Relaxed structures from a DFT study of the intrinsic stacking fault on (111) in a random zinc-blende In0.25Ga0.75P alloy

They can include metastable forms and reference structures, such as a clean host or a free molecule. Learned potentials proposed many of the starting structures, and made any amorphous part.

The alloy (54 Ga, 18 In and 72 P atoms), relaxed in r2SCAN:
144
Lattice="11.8057 -6.816 0 0 13.6321 0 1.9676 1.136 19.3056" pbc="T T T"
Ga 9.853 -5.628 0.378
In 7.85 -2.292 0.383
Ga 5.794 1.132 0.418
In 9.831 1.1 0.353
Ga 1.972 1.16 0.382
Ga 0.068 4.508 0.427
Ga 3.927 4.545 0.415
Ga 7.775 4.609 0.431
Ga 2.083 7.901 0.365
Ga 5.886 7.945 0.426
Ga 3.941 11.337 0.382
In 0.053 11.411 0.375
P 2.14 7.871 2.731
P 9.838 8.136 2.736
P 11.83 -2.268 2.833
P 5.734 1.035 2.796
P 9.835 0.987 2.85
P 1.944 1.147 2.766
P 3.932 4.532 2.796
P 7.745 4.626 2.762
P 5.914 7.972 2.816
P 3.94 11.318 2.774
P 7.845 -2.275 2.915
P 11.929 4.616 2.888
Ga 11.817 -4.532 3.579
Ga 5.853 -1.197 3.616
In 11.893 2.205 3.638
Ga 3.862 2.283 3.585
In 7.802 2.255 3.605
Ga 2.012 5.669 3.579
Ga 5.846 5.718 3.618
In 9.813 5.779 3.628
Ga 3.975 9.078 3.617
Ga 7.858 9.1 3.62
Ga 2.062 12.544 3.597
Ga 9.83 -1.205 3.664
P 11.768 -4.687 5.959
P 5.884 -1.26 5.993
P 9.72 -1.098 6.04
P 3.819 2.367 5.98
P 5.91 5.692 6.02
P 2.071 5.755 5.961
P 7.869 9.048 6.012
P 3.944 9.075 6.025
P 2.104 12.556 5.972
P 7.979 2.381 6.114
P 9.731 5.751 6.147
P 11.851 2.14 6.158
Ga 7.834 -2.343 6.776
In 11.828 -2.297 6.807
Ga 1.947 1.14 6.797
In 5.891 1.143 6.815
Ga 3.95 4.605 6.792
Ga 5.908 7.945 6.827
Ga 3.936 11.321 6.812
Ga 9.835 1.142 6.877
Ga 7.842 4.595 6.907
In 11.84 4.569 6.883
Ga 2.032 7.931 6.885
Ga 9.804 7.968 6.885
P 7.862 -2.426 9.144
P 1.859 1.07 9.183
P 9.845 1.261 9.245
P 3.967 4.679 9.18
P 5.917 7.944 9.231
P 3.798 11.294 9.19
P 11.938 -2.344 9.33
P 6.007 1.191 9.327
P 7.883 4.585 9.291
P 1.971 7.941 9.284
P 9.838 7.954 9.284
P 11.789 4.57 9.415
Ga 11.821 2.294 10.04
Ga 2.017 5.687 10.048
Ga 5.931 5.699 10.033
Ga 3.952 9.064 10.002
Ga 11.797 -4.577 10.087
In 5.874 -1.199 10.099
In 9.835 -1.139 10.053
In 3.885 2.309 10.077
Ga 7.903 2.339 10.097
Ga 9.827 5.71 10.107
Ga 7.87 9.038 10.052
Ga 1.945 12.504 10.063
P 11.711 2.318 12.389
P 1.98 5.565 12.403
P 6.036 5.584 12.404
P 4.068 9.143 12.358
P 7.879 9.077 12.446
P 1.992 12.666 12.429
P 11.786 -4.516 12.47
P 7.849 2.249 12.48
P 9.851 5.709 12.493
P 9.67 -1.194 12.563
P 5.869 -1.139 12.63
P 3.925 2.271 12.604
Ga 9.787 3.42 13.205
Ga 7.883 6.822 13.218
Ga 11.815 6.874 13.22
Ga 9.809 -3.425 13.277
Ga 7.803 0.011 13.338
In 11.769 -0.025 13.323
Ga 1.952 3.379 13.296
Ga 5.906 3.374 13.278
In 4.004 6.788 13.278
Ga 5.956 10.216 13.288
In 1.993 10.272 13.253
Ga 3.931 0.025 13.357
P 9.832 3.284 15.556
P 7.77 6.865 15.58
P 11.921 6.899 15.577
P 9.844 -3.241 15.651
P 3.917 -0.036 15.734
P 7.815 0.002 15.709
P 5.76 3.316 15.656
P 1.951 3.451 15.671
P 5.927 10.191 15.665
P 3.962 6.778 15.807
P 2.123 10.123 15.783
P 11.831 0.03 15.857
Ga 7.838 -2.262 16.456
Ga 11.835 -2.24 16.496
Ga 5.854 1.1 16.502
Ga 9.783 1.103 16.462
Ga 2.005 1.203 16.457
Ga 3.906 4.519 16.519
In 7.819 4.503 16.484
In 11.832 4.536 16.459
Ga 5.899 7.959 16.509
In 9.836 8.014 16.477
Ga 4.016 11.33 16.493
Ga 2.036 7.898 16.57
P 9.665 1.204 18.811
P 1.973 1.288 18.831
P 7.77 11.277 18.837
P 11.92 -2.286 18.858
P 5.851 1.112 18.891
P 3.976 4.534 18.913
P 2.115 7.879 18.92
P 5.973 7.904 18.889
P 4.047 11.273 18.857
P 7.831 4.542 19.017
P 11.672 4.651 18.968
P 9.835 8 19.009

The alloy (54 Ga, 18 In and 72 P atoms), relaxed in r2SCAN:
144
Lattice="11.8057 -6.816 0 0 13.6321 0 -1.9676 1.136 19.3059" pbc="T T T"
In 9.832 1.108 0.35
In 0.052 11.402 0.333
Ga 9.855 -5.624 0.384
In 7.846 -2.284 0.416
Ga 5.796 1.134 0.383
Ga 1.967 1.158 0.418
Ga 0.069 4.509 0.401
Ga 3.914 4.549 0.405
Ga 2.072 7.896 0.379
Ga 5.879 7.949 0.406
Ga 3.938 11.341 0.389
Ga 7.772 4.606 0.467
P 9.847 -5.489 2.741
P 5.744 1.036 2.742
P 9.842 1.001 2.846
P 1.942 1.148 2.824
P 3.914 4.537 2.782
P 0.034 4.558 2.791
P 7.742 4.616 2.811
P 2.125 7.863 2.754
P 5.904 7.978 2.783
P 3.939 11.323 2.784
P 0.123 11.413 2.833
P 7.845 -2.258 2.96
Ga 5.835 -1.156 3.629
Ga 9.874 -1.193 3.645
Ga 2.032 -1.125 3.612
In 7.79 2.219 3.631
Ga 0 2.333 3.602
Ga 3.909 2.287 3.558
Ga 1.996 5.655 3.607
Ga 5.814 5.734 3.591
In 9.846 5.775 3.605
Ga 3.972 9.074 3.601
Ga 7.846 9.088 3.599
In 0.079 9.036 3.667
P 4.049 2.377 5.938
P 5.766 -1.082 6.013
P 9.955 -1.078 6.012
P -0.109 2.364 5.994
P 1.983 5.69 6.012
P 5.792 5.748 5.979
P 7.836 8.933 5.974
P 3.933 9.062 5.999
P 1.971 12.376 5.993
P 9.957 5.732 6.12
P 7.897 2.143 6.151
P 0.023 9.066 6.198
Ga 9.82 -5.664 6.841
In 7.872 -2.295 6.794
In 1.991 1.157 6.778
Ga 5.873 1.155 6.842
Ga 0.036 4.594 6.816
Ga 3.929 4.579 6.82
Ga 5.861 7.943 6.84
Ga 3.906 11.296 6.787
Ga 9.88 1.106 6.919
In 7.848 4.567 6.891
Ga 2.005 7.93 6.869
Ga 0.026 11.336 6.869
P 3.933 11.198 9.15
P 5.893 1.263 9.217
P 3.963 4.574 9.23
P 0.042 4.682 9.197
P 9.734 7.905 9.217
P -0.121 11.306 9.237
P 7.992 -2.343 9.322
P 9.826 1.125 9.31
P 2.086 1.2 9.296
P 1.999 7.933 9.26
P 5.903 7.934 9.253
P 7.84 4.57 9.419
Ga 9.881 -1.135 10.05
Ga 7.866 2.293 10.04
Ga 2.02 5.684 10.028
Ga 0.02 9.06 10.01
In 5.898 -1.131 10.051
In -0.031 2.311 10.085
Ga 3.969 2.345 10.085
Ga 5.882 5.703 10.104
Ga 9.809 5.693 10.066
Ga 3.952 9.028 10.055
Ga 7.847 9.057 10.082
In 1.96 12.449 10.108
P 9.85 -1.258 12.403
P 7.765 2.317 12.387
P 2.113 5.575 12.4
P 9.855 5.848 12.433
P 0.133 9.137 12.365
P 3.95 9.076 12.448
P 7.841 -4.517 12.468
P 3.914 2.251 12.471
P 5.909 5.708 12.491
P 5.734 -1.192 12.563
P -0.005 2.267 12.61
P 1.938 12.498 12.635
Ga 5.847 3.421 13.205
In 9.859 3.452 13.248
Ga 3.949 6.823 13.225
Ga 7.874 6.874 13.22
Ga 9.82 -3.443 13.292
Ga 3.87 0.016 13.341
In 7.835 -0.027 13.321
Ga 1.976 3.37 13.284
In 0.075 6.776 13.27
Ga 2.025 10.217 13.283
Ga 5.874 10.21 13.284
Ga -0.007 0.021 13.358
P 5.894 3.283 15.554
P 3.838 6.87 15.584
P 7.987 6.902 15.578
P 9.82 -3.366 15.668
P 5.91 -3.242 15.658
P 3.882 0.008 15.712
P 1.832 3.315 15.66
P 2 10.192 15.66
P -0.019 13.593 15.735
P 9.993 3.309 15.78
P 0.03 6.772 15.801
P 7.9 0.029 15.852
Ga 9.878 -5.61 16.459
Ga 3.906 -2.255 16.459
Ga 7.897 -2.239 16.499
Ga 1.914 1.1 16.505
Ga 5.855 1.1 16.46
Ga -0.027 4.511 16.515
In 3.888 4.51 16.489
In 7.891 4.537 16.453
Ga 1.96 7.961 16.505
In 5.904 8.012 16.49
Ga 0.087 11.324 16.49
Ga 9.911 1.084 16.561
P 9.844 -5.523 18.834
P 5.735 1.2 18.805
P 3.836 11.288 18.841
P 7.973 -2.282 18.863
P 1.904 1.113 18.895
P 0.037 4.523 18.909
P -1.825 7.883 18.909
P 2.026 7.908 18.883
P 0.119 11.265 18.854
P 3.892 4.552 19.021
P 7.722 4.654 18.961
P 5.899 7.995 19.024

The alloy (54 Ga, 18 In and 72 P atoms), relaxed in r2SCAN:
144
Lattice="11.8057 -6.816 0 0 13.6321 0 0 -2.272 19.3057" pbc="T T T"
In 0.055 11.412 0.327
Ga 9.857 -5.626 0.419
Ga 3.936 -2.289 0.414
In 7.849 -2.289 0.37
Ga 5.792 1.14 0.378
In 9.825 1.099 0.398
Ga 1.977 1.159 0.391
Ga 0.073 4.509 0.394
Ga 3.92 4.54 0.423
Ga 7.775 4.604 0.428
Ga 2.076 7.886 0.369
Ga 5.887 7.939 0.422
P 5.736 1.048 2.738
P 2.129 7.848 2.735
P 9.848 -5.491 2.795
P 3.938 -2.294 2.824
P 1.956 1.155 2.78
P 3.92 4.523 2.813
P 0.036 4.556 2.781
P 7.741 4.615 2.758
P 5.915 7.964 2.804
P 0.127 11.44 2.827
P 7.851 -2.259 2.898
P 9.827 0.989 2.907
Ga 7.834 -4.505 3.617
Ga 2.018 -1.076 3.627
Ga 5.882 -1.143 3.6
Ga 0.046 2.332 3.582
Ga 3.895 2.267 3.597
In 7.764 2.251 3.631
Ga 1.992 5.645 3.614
Ga 5.84 5.705 3.609
In 9.823 5.745 3.612
In 0.096 9.054 3.615
Ga 3.968 9.06 3.588
Ga 9.863 -1.24 3.65
P 7.742 -4.503 6.003
P 9.88 -1.278 6.023
P 1.869 -1.034 6.013
P 6.005 -1.026 5.968
P 0.11 2.34 5.963
P 3.948 2.283 6.004
P 1.974 5.666 6.023
P 5.891 5.655 6.005
P 3.922 8.964 5.973
P 9.792 5.538 6.124
P 0.131 9.136 6.128
P 7.754 2.337 6.15
In 9.85 -5.669 6.832
In 3.955 -2.262 6.79
Ga 7.859 -2.253 6.799
Ga 1.995 1.203 6.803
Ga 3.939 4.537 6.818
Ga 1.992 7.902 6.844
Ga 5.864 7.891 6.773
In 9.843 1.12 6.889
Ga 5.87 1.164 6.876
Ga 0.049 4.527 6.851
Ga 7.804 4.55 6.918
Ga 11.803 4.557 6.867
P 5.902 7.798 9.14
P 7.877 -2.136 9.185
P 1.999 1.279 9.189
P 3.949 4.533 9.224
P 11.709 4.486 9.237
P 1.852 7.88 9.216
P 11.799 -2.274 9.259
P 4.054 -2.218 9.305
P 5.909 1.16 9.269
P 7.855 4.535 9.308
P 9.964 -5.736 9.351
P 9.815 1.15 9.42
In 7.862 -4.523 10.045
Ga 9.845 -1.122 10.034
Ga 0.047 2.293 10.048
Ga 3.969 2.288 10.028
Ga 1.983 5.646 10.002
In 1.941 -1.093 10.086
Ga 5.943 -1.076 10.085
Ga 7.849 2.286 10.108
Ga 11.785 2.269 10.066
Ga 5.895 5.631 10.059
Ga 9.82 5.653 10.095
In 3.922 9.03 10.107
P 9.737 -1.102 12.383
P 0.017 2.16 12.402
P 4.074 2.174 12.401
P 2.097 5.725 12.358
P 5.905 5.671 12.45
P 0.021 9.248 12.433
P 5.886 -1.165 12.47
P 7.88 2.295 12.494
P 9.812 5.709 12.477
P 7.698 -4.597 12.558
P 1.965 -1.14 12.609
P 3.902 9.086 12.636
Ga 7.819 0.007 13.202
Ga 5.917 3.415 13.22
Ga 9.845 3.463 13.221
Ga 11.792 -6.844 13.288
Ga 5.836 -3.396 13.345
In 9.801 -3.44 13.325
Ga 3.946 -0.037 13.276
In 2.042 3.375 13.283
Ga 3.983 6.807 13.289
Ga 7.836 6.804 13.278
In 0.021 6.854 13.25
Ga 1.959 10.245 13.358
P 7.864 -0.123 15.551
P 5.808 3.467 15.581
P 9.955 3.491 15.58
P 11.791 -6.769 15.664
P 5.85 -3.402 15.715
P 3.799 -0.092 15.652
P 3.961 6.783 15.666
P 7.872 6.989 15.654
P 1.946 10.188 15.736
P 1.995 3.372 15.812
P 0.157 6.718 15.782
P 9.865 -3.381 15.857
Ga 9.867 -5.653 16.497
Ga 3.884 -2.309 16.5
Ga 7.823 -2.301 16.461
Ga 1.945 1.109 16.512
In 5.853 1.104 16.476
In 9.862 1.124 16.458
Ga 3.932 4.55 16.512
In 7.876 4.612 16.485
Ga 2.055 7.92 16.498
Ga 5.865 7.966 16.464
Ga 0.036 11.435 16.457
Ga 0.064 4.496 16.568
P 7.704 -2.2 18.806
P 0.004 -2.109 18.833
P 5.794 7.87 18.849
P 9.95 -5.703 18.86
P 3.878 -2.301 18.888
P 2.011 1.119 18.904
P 0.134 4.477 18.916
P 4.003 4.49 18.892
P 2.09 7.855 18.864
P 5.858 1.143 19.006
P 9.7 1.231 18.967
P 7.876 4.591 19.019

The alloy (54 Ga, 18 In and 72 P atoms), relaxed in r2SCAN:
144
Lattice="11.8057 -6.816 0 0 13.6321 0 -1.9676 1.136 19.3056" pbc="T T T"
In 0.048 11.404 0.34
Ga 9.864 -5.621 0.396
In 7.86 -2.291 0.393
Ga 5.794 1.123 0.398
In 9.828 1.11 0.358
Ga 1.978 1.15 0.397
Ga 0.073 4.508 0.416
Ga 3.921 4.552 0.414
Ga 2.082 7.892 0.369
Ga 5.881 7.94 0.416
Ga 3.942 11.341 0.406
Ga 7.771 4.604 0.452
P 2.137 7.859 2.738
P 9.858 -5.481 2.759
P 5.733 1.018 2.763
P 1.961 1.134 2.789
P 3.921 4.546 2.796
P 0.034 4.552 2.815
P 7.736 4.614 2.789
P 5.903 7.965 2.797
P 3.947 11.33 2.81
P 0.107 11.422 2.845
P 7.87 -2.271 2.929
P 9.824 1.009 2.858
Ga 5.886 -1.189 3.634
Ga 9.867 -1.189 3.648
Ga 2.025 -1.119 3.614
In 7.763 2.234 3.622
Ga 0.051 2.305 3.592
Ga 3.895 2.293 3.551
Ga 1.993 5.659 3.608
Ga 5.834 5.721 3.623
In 9.817 5.779 3.599
In 0.09 9.029 3.622
Ga 3.974 9.077 3.598
Ga 7.84 9.091 3.592
P 3.944 2.404 5.921
P 6 -1.224 6.009
P 9.885 -1.018 6.004
P 0.13 2.231 5.968
P 1.984 5.693 6.002
P 5.886 5.69 6.02
P 7.768 9.002 5.957
P 3.94 9.063 5.984
P 1.883 12.407 5.982
P 7.732 2.235 6.134
P 9.788 5.81 6.107
P 0.112 9.012 6.135
In 9.827 -3.422 6.795
In 3.932 0.03 6.783
Ga 7.892 -0.015 6.831
Ga 2.014 3.446 6.772
Ga 3.938 6.815 6.821
Ga 2.021 10.178 6.822
Ga 5.887 10.158 6.783
Ga 0.001 13.629 6.784
In 9.838 3.412 6.908
Ga 5.846 3.459 6.852
Ga 0.057 6.786 6.874
Ga 7.802 6.828 6.868
P -0.113 13.581 9.146
P 7.99 0.077 9.211
P 2.063 3.475 9.164
P 5.907 3.451 9.249
P 3.956 6.797 9.227
P 2.014 10.095 9.198
P 5.874 10.098 9.175
P 9.696 -3.351 9.314
P 3.919 0.158 9.291
P 0.034 6.771 9.267
P 7.837 6.819 9.265
P 9.865 3.416 9.431
In 5.931 -1.146 10.049
Ga 9.854 -1.118 10.042
Ga 7.861 2.308 10.023
Ga 2.02 5.674 10.018
Ga 0.052 9.043 10.028
Ga 3.949 9.025 10.044
In -0.003 2.294 10.071
Ga 3.951 2.363 10.078
Ga 5.899 5.692 10.065
Ga 9.797 5.708 10.053
Ga 7.811 9.071 10.077
In 1.934 12.465 10.103
P 9.835 -1.24 12.404
P 7.748 2.331 12.384
P 2.119 5.57 12.402
P 9.844 5.865 12.432
P 0.145 9.132 12.39
P 7.828 -4.503 12.471
P 3.896 2.254 12.473
P 5.921 5.703 12.47
P 3.953 9.074 12.45
P 5.744 -1.199 12.567
P 0.006 2.264 12.605
P 1.923 12.498 12.637
Ga 5.832 3.425 13.208
In 9.855 3.459 13.24
Ga 3.959 6.818 13.217
Ga 7.866 6.885 13.224
Ga 9.822 -3.436 13.274
Ga 3.868 0.012 13.326
In 7.828 -0.01 13.333
Ga 1.972 3.374 13.3
In 0.077 6.769 13.278
Ga 2.031 10.217 13.294
Ga 5.869 10.211 13.302
Ga -0.014 0.024 13.366
P 5.886 3.287 15.556
P 3.843 6.866 15.58
P 7.981 6.907 15.579
P 9.823 -3.364 15.657
P 5.905 -3.239 15.671
P 3.881 0.005 15.702
P 1.827 3.317 15.67
P 2 10.196 15.669
P -0.024 13.595 15.74
P 9.992 3.312 15.778
P 0.027 6.772 15.808
P 7.896 0.036 15.862
In 7.89 4.538 16.448
Ga 9.873 -5.606 16.457
Ga 3.902 -2.253 16.471
Ga 7.903 -2.239 16.492
Ga 1.917 1.095 16.5
Ga 5.847 1.105 16.461
Ga -0.03 4.514 16.524
In 3.883 4.51 16.496
Ga 1.965 7.958 16.498
In 5.903 8.014 16.498
Ga 0.084 11.327 16.497
Ga 9.908 1.087 16.568
P 9.846 -5.524 18.832
P 5.734 1.2 18.807
P 7.99 -2.286 18.855
P 1.914 1.103 18.887
P 0.042 4.525 18.918
P -1.825 7.882 18.919
P 2.036 7.903 18.875
P 0.121 11.266 18.864
P 3.837 11.282 18.854
P 3.891 4.543 19.028
P 7.725 4.652 18.956
P 5.907 7.998 19.03

The alloy (54 Ga, 18 In and 72 P atoms), relaxed in r2SCAN:
144
Lattice="11.8057 -6.816 0 0 13.6321 0 0 -2.272 19.3074" pbc="T T T"
In 9.822 1.11 0.349
In 0.05 11.408 0.337
Ga 9.862 -5.617 0.397
Ga 3.939 -2.29 0.408
In 7.86 -2.292 0.391
Ga 5.791 1.132 0.387
Ga 1.978 1.153 0.392
Ga 0.069 4.509 0.418
Ga 3.918 4.551 0.416
Ga 7.775 4.605 0.448
Ga 2.082 7.89 0.376
Ga 5.883 7.944 0.425
P 2.14 7.851 2.746
P 9.856 -5.482 2.762
P 3.943 -2.302 2.811
P 5.729 1.029 2.75
P 9.818 1.002 2.848
P 1.962 1.135 2.784
P 0.027 4.55 2.817
P 3.916 4.538 2.798
P 7.745 4.609 2.784
P 5.906 7.965 2.809
P 0.116 11.42 2.84
P 7.87 -2.277 2.926
Ga 7.844 -4.54 3.616
Ga 5.887 -1.177 3.599
Ga 2.024 -1.11 3.619
In 7.763 2.229 3.62
Ga 0.052 2.303 3.583
Ga 3.89 2.289 3.567
Ga 1.987 5.648 3.615
Ga 5.836 5.71 3.607
In 9.828 5.775 3.595
In 0.083 9.023 3.601
Ga 3.972 9.078 3.609
Ga 9.858 -1.188 3.657
P 3.935 2.394 5.948
P 7.771 -4.619 5.992
P 1.877 -1.203 5.992
P 5.999 -1.199 5.957
P 9.868 -1.009 6.02
P 0.132 2.231 5.954
P 1.969 5.678 6.012
P 5.885 5.671 5.993
P 3.932 9.07 5.999
P 7.73 2.226 6.134
P 9.803 5.808 6.102
P 0.091 9.012 6.107
Ga 11.799 -6.796 6.811
Ga 5.879 -3.417 6.754
In 9.856 -3.413 6.809
In 3.949 0.012 6.808
Ga 1.999 3.429 6.809
Ga 3.94 6.795 6.785
Ga 7.799 6.801 6.833
Ga 1.984 10.191 6.793
Ga 7.864 -0.017 6.855
Ga 5.851 3.445 6.854
In 9.828 3.41 6.907
Ga 0.047 6.799 6.873
P 5.881 -3.263 9.126
P 11.678 -6.739 9.19
P 2.002 3.378 9.222
P 3.961 6.682 9.168
P 7.824 6.695 9.21
P 1.854 10.18 9.152
P 9.956 -3.327 9.334
P 7.894 0.016 9.255
P 4.035 0.073 9.328
P 5.911 3.395 9.253
P 0.03 6.812 9.266
P 9.821 3.405 9.429
In 7.855 -4.541 10.048
Ga 9.86 -1.08 10.035
Ga 0.042 2.281 10.029
Ga 1.997 5.643 9.989
In 1.928 -1.112 10.085
Ga 5.943 -1.094 10.072
Ga 3.977 2.298 10.059
Ga 7.851 2.266 10.091
Ga 11.794 2.258 10.058
Ga 5.895 5.622 10.055
Ga 9.802 5.698 10.075
In 3.92 9.062 10.062
P 9.741 -1.055 12.391
P 0.015 2.151 12.395
P 4.081 2.178 12.432
P 2.104 5.728 12.358
P 0.024 9.247 12.436
P 5.879 -1.18 12.47
P 7.876 2.287 12.491
P 5.916 5.67 12.457
P 9.81 5.74 12.472
P 7.703 -4.598 12.567
P 1.961 -1.151 12.615
P 3.904 9.093 12.607
Ga 7.806 0.008 13.215
Ga 5.924 3.418 13.237
Ga 9.843 3.475 13.199
Ga 11.795 -6.843 13.299
Ga 5.836 -3.404 13.345
In 9.808 -3.417 13.303
Ga 3.944 -0.043 13.281
In 2.037 3.375 13.285
Ga 3.991 6.813 13.279
Ga 7.839 6.81 13.298
In 0.036 6.861 13.273
Ga 1.964 10.235 13.36
P 7.855 -0.127 15.56
P 5.815 3.464 15.595
P 9.954 3.5 15.563
P 11.793 -6.771 15.671
P 5.847 -3.409 15.713
P 3.798 -0.096 15.659
P 3.964 6.788 15.66
P 7.875 6.986 15.669
P 1.95 10.182 15.737
P 9.868 -3.374 15.842
P 1.995 3.369 15.814
P 0.159 6.717 15.8
In 9.858 1.134 16.443
Ga 9.87 -5.643 16.492
Ga 3.885 -2.312 16.502
Ga 7.819 -2.31 16.459
Ga 1.943 1.108 16.522
In 5.85 1.101 16.492
Ga 3.933 4.555 16.505
In 7.88 4.608 16.499
Ga 2.058 7.919 16.505
Ga 5.868 7.966 16.472
Ga 0.038 11.43 16.454
Ga 0.067 4.49 16.576
P 7.698 -2.209 18.804
P 0.007 -2.113 18.831
P 9.955 -5.691 18.854
P 3.879 -2.302 18.887
P 2.008 1.12 18.917
P 0.141 4.475 18.925
P 4.004 4.498 18.884
P 2.089 7.858 18.87
P 5.801 7.875 18.856
P 5.858 1.142 19.024
P 9.694 1.247 18.951
P 7.875 4.593 19.033

The alloy (54 Ga, 18 In and 72 P atoms), relaxed in r2SCAN:
144
Lattice="11.8057 -6.816 0 0 13.6321 0 1.9676 1.136 19.3072" pbc="T T T"
In 0.04 11.406 0.328
Ga 9.86 -5.623 0.388
In 7.858 -2.29 0.389
Ga 5.788 1.125 0.395
In 9.83 1.104 0.361
Ga 1.98 1.152 0.394
Ga 0.07 4.506 0.421
Ga 3.922 4.548 0.418
Ga 2.082 7.894 0.374
Ga 5.876 7.943 0.419
Ga 3.938 11.341 0.407
Ga 7.774 4.611 0.451
P 2.142 7.862 2.743
P 9.858 8.149 2.749
P 11.841 -2.268 2.821
P 5.729 1.022 2.761
P 1.967 1.136 2.785
P 3.928 4.543 2.801
P 7.749 4.63 2.788
P 11.91 4.612 2.831
P 5.9 7.974 2.801
P 3.942 11.332 2.811
P 7.874 -2.269 2.925
P 9.84 1.003 2.862
Ga 11.856 -4.521 3.577
Ga 5.884 -1.189 3.618
In 7.773 2.239 3.582
In 11.904 2.227 3.621
Ga 3.893 2.293 3.575
Ga 1.999 5.658 3.604
Ga 5.839 5.728 3.619
In 9.831 5.789 3.619
Ga 3.97 9.084 3.617
Ga 7.844 9.093 3.586
Ga 2.015 12.517 3.608
Ga 9.868 -1.194 3.665
P 11.929 -4.601 5.947
P 5.994 -1.224 5.985
P 9.881 -1.021 6.03
P 3.929 2.403 5.958
P 1.986 5.696 5.993
P 5.892 5.702 6.012
P 7.776 9.004 5.95
P 3.932 9.077 6.012
P 1.864 12.417 5.975
P 7.739 2.245 6.086
P 11.923 2.227 6.132
P 9.815 5.826 6.133
In 9.842 -3.442 6.802
In 3.924 0.003 6.777
Ga 7.865 0.005 6.796
Ga 11.874 0 6.843
Ga 1.965 3.449 6.768
Ga 5.866 3.463 6.817
Ga 3.94 6.815 6.822
Ga 5.904 10.164 6.776
In 9.826 3.419 6.899
Ga 7.816 6.831 6.866
Ga 11.826 6.831 6.856
Ga 2.014 10.215 6.862
P 7.85 0.129 9.16
P 11.922 0.076 9.218
P 1.823 3.478 9.155
P 5.977 3.481 9.196
P 3.958 6.788 9.229
P 5.936 10.078 9.163
P 9.806 -3.547 9.326
P 3.813 -0.049 9.282
P 7.878 6.795 9.26
P 11.801 6.816 9.261
P 2.005 10.241 9.26
P 9.856 3.436 9.419
Ga 11.85 2.306 10.03
Ga 1.986 5.685 9.995
Ga 5.935 5.683 10.031
Ga 3.964 9.057 9.988
Ga 11.793 -4.563 10.073
In 5.897 -1.188 10.091
In 9.85 -1.122 10.058
In 3.891 2.33 10.077
Ga 7.863 2.317 10.071
Ga 9.844 5.712 10.091
Ga 7.852 9.012 10.081
Ga 1.917 12.488 10.07
P 11.722 2.327 12.388
P 1.969 5.555 12.368
P 6.047 5.57 12.411
P 4.069 9.135 12.358
P 1.962 12.648 12.444
P 11.79 -4.506 12.471
P 7.822 2.231 12.47
P 9.857 5.716 12.491
P 7.873 9.071 12.476
P 9.677 -1.184 12.575
P 5.873 -1.141 12.628
P 3.93 2.269 12.609
Ga 9.776 3.415 13.18
Ga 7.886 6.816 13.234
Ga 11.808 6.883 13.236
Ga 9.812 -3.419 13.282
Ga 3.921 0.013 13.341
Ga 7.801 0.007 13.349
In 11.782 -0.019 13.324
Ga 1.956 3.382 13.293
Ga 5.904 3.367 13.298
In 3.999 6.772 13.262
Ga 5.952 10.214 13.296
In 2 10.261 13.278
P 9.822 3.279 15.536
P 7.776 6.862 15.593
P 11.919 6.908 15.589
P 9.844 -3.238 15.658
P 3.913 -0.04 15.724
P 7.816 0.001 15.717
P 5.764 3.314 15.67
P 1.955 3.456 15.667
P 5.928 10.193 15.671
P 3.959 6.773 15.798
P 2.125 10.124 15.804
P 11.837 0.032 15.856
In 11.818 4.534 16.445
Ga 7.837 -2.26 16.468
Ga 11.836 -2.24 16.495
Ga 5.849 1.093 16.5
Ga 9.787 1.104 16.459
Ga 2.009 1.209 16.455
Ga 3.908 4.517 16.525
In 7.824 4.502 16.496
Ga 5.895 7.955 16.502
In 9.836 8.019 16.495
Ga 4.022 11.331 16.505
Ga 2.039 7.896 16.577
P 9.668 1.202 18.807
P 1.976 1.294 18.828
P 11.921 -2.286 18.857
P 5.845 1.102 18.886
P 3.976 4.527 18.92
P 2.112 7.878 18.926
P 5.966 7.901 18.881
P 4.052 11.268 18.869
P 7.768 11.282 18.853
P 7.829 4.544 19.03
P 11.653 4.647 18.953
P 9.836 8.002 19.027
